Relaxed surfaces of CaGeB2O6 (R-3)

Miller indices refer to the conventional cell with roughly a = 4.7 Å, c = 15.4 Å. A slab's termination, or an adsorbate's site, needn't be the most stable one. Unless it was free, the lattice is the bulk crystal's, which may come from another functional.

A (10-14) slab (8 B, 4 Ca, 4 Ge and 24 O atoms), relaxed in r2SCAN:
40
Lattice="4.7077 0 0 0 7.5314 0 0 0 25.5305" pbc="T T F"
O 4.387 7.094 7.777
O 0.998 3.464 7.919
B 0.076 0.7 8.31
O 1.481 0.96 8.392
Ca 2.351 6.264 8.447
O 3.424 4.05 8.473
Ge 2.363 2.537 8.731
B 0.09 4.14 8.688
O 3.944 1.592 9.029
O 0.583 5.034 9.617
O 1.887 2.692 10.48
O 3.21 6.377 10.711
Ca 4.641 1.596 11.319
B 2.376 3.719 11.282
Ge 0.015 5.418 11.347
O 1.001 7.024 11.325
O 3.736 3.808 11.405
B 2.362 7.097 11.523
O 1.53 4.476 12.034
O 2.872 0.501 12.39
O 4.19 5.733 13.14
O 0.824 1.758 13.497
B 4.7 6.669 14.007
O 3.326 2.426 14.126
Ge 2.339 0.816 14.183
B 4.686 2.516 14.249
Ca 2.42 4.638 14.211
O 1.353 6.742 14.206
O 3.852 7.389 14.819
O 0.467 3.543 15.051
O 1.77 1.201 15.914
O 3.118 4.643 16.502
B 2.264 2.095 16.843
Ge 4.699 3.698 16.8
O 3.637 2.185 17.057
O 0.873 5.275 17.139
Ca 0.003 7.502 17.083
B 2.278 5.535 17.221
O 1.356 2.771 17.611
O 2.675 6.672 17.753

A (10-17) slab (24 B, 12 Ca, 12 Ge and 72 O atoms), relaxed in r2SCAN:
120
Lattice="9.4154 0 0 -2.3539 10.8475 0 0 0 26.7749" pbc="T T F"
O 1.05 7.894 7.686
O 5.778 8.054 7.664
Ca -2.209 10.422 7.833
O -1.225 8.462 7.866
O 3.461 8.581 8.077
B 0.134 8.764 8.146
B 4.78 8.831 8.216
O -0.355 4.181 8.442
O 4.399 4.154 8.42
B 4.783 5.376 8.716
O 6.19 5.656 8.686
Ge 7.089 7.217 8.68
Ge 2.403 7.251 8.698
O 0.339 10.006 8.693
B 0.073 5.386 8.769
O 1.478 5.649 8.812
O 5.242 10.023 8.798
O -0.773 6.402 9.303
O 3.958 6.372 9.274
Ca 2.426 3.612 9.447
Ca 7.043 3.593 9.423
O 0.874 0.788 9.543
O 5.596 0.736 9.598
O 3.366 1.503 9.99
O 8.079 1.527 9.993
B 4.737 1.624 10.156
B 0.016 1.681 10.169
O 1.903 7.907 10.313
O 6.577 7.921 10.281
Ge 0.048 10.809 10.375
Ge 4.685 10.836 10.426
O 5.24 2.748 10.788
O 0.562 2.761 10.791
B 2.398 9.125 10.756
B 7.076 9.123 10.787
O -0.982 9.254 10.821
O 3.749 9.254 10.883
O 1.528 10.051 11.246
O 6.236 10.067 11.284
Ca -0.036 7.141 11.468
Ca 4.647 7.124 11.458
O 3.19 4.28 11.572
O 7.9 4.281 11.554
O 0.986 5.074 11.993
O 5.697 5.071 11.972
O 1.854 0.666 12.07
O 6.559 0.678 12.129
B 7.057 5.198 12.139
B 2.346 5.196 12.152
Ge -0.001 3.511 12.4
Ge 4.709 3.5 12.401
B 2.349 1.806 12.661
B 7.056 1.826 12.688
O 2.863 6.336 12.721
O 7.574 6.335 12.716
O 8.417 1.972 12.839
O 3.706 1.953 12.85
O 1.495 2.71 13.26
O 6.21 2.742 13.275
Ca 2.347 10.707 13.382
Ca 7.068 10.746 13.393
O 0.859 7.895 13.515
O 5.559 7.863 13.5
O 3.353 8.634 13.936
O -1.352 8.652 13.925
O -0.509 4.269 14.054
O 4.196 4.27 14.059
B 0.005 8.799 14.114
B 4.713 8.779 14.086
Ge 2.354 7.094 14.374
Ge 7.06 7.105 14.374
B 0.008 5.409 14.623
B 4.712 5.407 14.636
O 5.21 9.927 14.646
O 0.5 9.939 14.705
O 1.367 5.531 14.781
O 6.073 5.534 14.802
O -0.836 6.325 15.203
O 3.87 6.324 15.22
Ca 2.389 3.464 15.307
Ca 7.122 3.481 15.317
O 5.534 0.538 15.491
O 0.826 0.554 15.529
O 8.02 1.351 15.891
O 3.336 1.351 15.954
B -0.044 1.48 16.019
B 4.694 1.482 15.988
O 1.791 7.844 15.984
O 6.529 7.857 15.987
Ge 4.73 10.617 16.349
Ge -0.048 10.644 16.4
O 0.451 2.698 16.462
O 5.192 2.684 16.494
B 2.338 8.924 16.606
B 7.033 8.981 16.619
O -1.012 9.102 16.785
O 3.69 9.078 16.781
O 1.48 9.817 17.232
O 6.173 9.869 17.177
Ca -0.072 6.994 17.328
Ca 4.726 7.012 17.352
O 3.127 4.203 17.472
O 7.812 4.233 17.501
O 6.528 0.582 17.976
O 0.876 4.956 17.963
B 2.281 5.219 18.006
O 2.015 0.599 18.082
Ge -0.049 3.354 18.077
Ge 4.68 3.388 18.095
O 5.579 4.949 18.089
B 6.986 5.229 18.059
O 2.709 6.424 18.333
O 7.37 6.451 18.355
B 2.22 1.841 18.629
B 6.989 1.774 18.559
O 8.309 2.024 18.698
Ca 4.563 0.183 18.942
O 3.579 2.143 18.909
O 5.991 2.551 19.111
O 1.304 2.711 19.089

A (01-12) slab (6 B, 3 Ca, 3 Ge and 18 O atoms), relaxed in r2SCAN:
30
Lattice="4.7077 0 0 0 5.8787 0 0 0 27.9454" pbc="T T F"
O 1.145 5.103 8.966
B 4.509 5.12 9.219
O 3.652 0.34 9.364
O 3.783 3.984 9.545
Ge 2.389 5.037 10.317
Ca 4.685 2.087 10.406
O 1.783 3.424 11.126
O 1.032 0.157 11.311
O 3.449 5.498 11.885
B 0.093 5.402 12.109
B 2.333 2.891 12.28
O 3.696 2.751 12.399
O 1.505 2.332 13.222
O 0.538 4.813 13.27
Ca 2.354 0.224 13.973
Ge 0 3.163 13.973
O 4.17 1.513 14.676
O 3.202 3.995 14.724
O 1.012 3.575 15.546
B 2.375 3.435 15.665
B 4.615 0.924 15.836
O 1.259 0.829 16.06
O 3.675 0.29 16.634
O 2.924 2.902 16.82
Ca 0.023 4.239 17.539
Ge 2.319 1.289 17.628
O 0.924 2.342 18.401
O 1.055 0.108 18.582
B 0.199 1.206 18.727
O 3.563 1.223 18.98
